Relaxed structures from a DFT study of gaseous Ti(NMe2)3; name: tris(dimethylamido)titanium

They can include metastable forms and fragments. An ion may have rearranged or come apart. Learned potentials proposed many of the starting structures.

The neutral form of Ti(NMe2)3 (6 C, 18 H, 3 N and 1 Ti atoms, doublet), relaxed in ωB97X-D3(BJ):
28
pbc="F F F"
Ti 0 0.001 -0.001
C 2.478 1.642 0.067
N 1.03 1.614 0.054
C 0.443 2.938 0.087
H 2.887 0.618 0.074
H 2.891 2.165 -0.819
H 2.868 2.157 0.967
H 0.714 3.49 1.01
H -0.657 2.877 0.043
H 0.771 3.552 -0.774
C -2.799 -0.975 0.211
N -1.81 -0.003 0.627
C -2.334 0.965 1.568
H -2.374 -1.672 -0.529
H -3.674 -0.489 -0.264
H -3.177 -1.575 1.063
H -2.724 0.474 2.482
H -1.546 1.666 1.886
H -3.162 1.561 1.134
C 1.91 -1.634 -1.589
N 0.78 -1.61 -0.683
C 0.304 -2.935 -0.345
H 1.663 -2.152 -2.536
H 2.785 -2.152 -1.147
H 2.222 -0.609 -1.849
H -0.534 -2.878 0.37
H -0.05 -3.491 -1.237
H 1.098 -3.544 0.13

The cation of Ti(NMe2)3 (6 C, 18 H, 3 N and 1 Ti atoms, charge +1, singlet), relaxed in ωB97X-D3(BJ):
28
pbc="F F F"
Ti 0.264 0.297 -0.445
C -2.043 1.675 -0.841
N -1.028 1.435 0.185
C -1.274 2.126 1.441
H -1.781 1.16 -1.785
H -2.124 2.752 -1.065
H -3.033 1.304 -0.526
H -2.252 1.828 1.854
H -0.5 1.87 2.176
H -1.28 3.22 1.294
C 2.239 -1.229 1.3
N 1.598 -0.036 0.769
C 2.112 1.217 1.322
H 1.779 -2.131 0.876
H 3.317 -1.233 1.067
H 2.123 -1.268 2.396
H 1.619 2.089 0.85
H 3.195 1.311 1.135
H 1.933 1.284 2.408
C 0.67 -2.065 -1.723
N -0.413 -1.221 -1.219
C -1.744 -1.769 -1.432
H 1.654 -1.579 -1.571
H 0.7 -3.039 -1.205
H 0.555 -2.243 -2.805
H -1.83 -2.758 -0.952
H -2.504 -1.109 -0.995
H -1.951 -1.89 -2.509

The anion of Ti(NMe2)3 (6 C, 18 H, 3 N and 1 Ti atoms, charge -1, triplet), relaxed in ωB97X-D3(BJ):
28
pbc="F F F"
Ti -0.031 0.045 -0.705
C 2.26 2.093 -0.356
N 0.852 1.815 -0.411
C 0.069 3.006 -0.201
H 2.847 1.171 -0.503
H 2.592 2.819 -1.136
H 2.575 2.527 0.624
H 0.287 3.488 0.783
H -1.007 2.764 -0.212
H 0.246 3.788 -0.977
C -3.054 0.01 -0.023
N -1.691 -0.028 0.422
C -1.607 -0.126 1.853
H -3.098 0.084 -1.124
H -3.626 0.878 0.389
H -3.635 -0.901 0.269
H -2.095 -1.047 2.258
H -0.551 -0.151 2.174
H -2.089 0.735 2.379
C 2.251 -2.028 -0.764
N 0.847 -1.751 -0.648
C 0.083 -2.958 -0.467
H 2.494 -2.685 -1.634
H 2.666 -2.541 0.137
H 2.826 -1.095 -0.897
H -0.987 -2.72 -0.35
H 0.18 -3.667 -1.324
H 0.396 -3.526 0.443
